Relaxed structures: bilayer MnCoTe4

The layers stand free in vacuum.

One layer alone (1 Co, 1 Mn and 4 Te atoms), relaxed in r2SCAN+rVV10:
6
Lattice="3.7591 0 0 0 6.5683 0 0 0 25.92" pbc="T T F"
Te 0 2.156 14.377
Te 1.88 5.645 14.437
Co 0 0.078 15.887
Mn 1.88 3.36 15.887
Te 1.88 1.078 17.339
Te 0 4.565 17.396
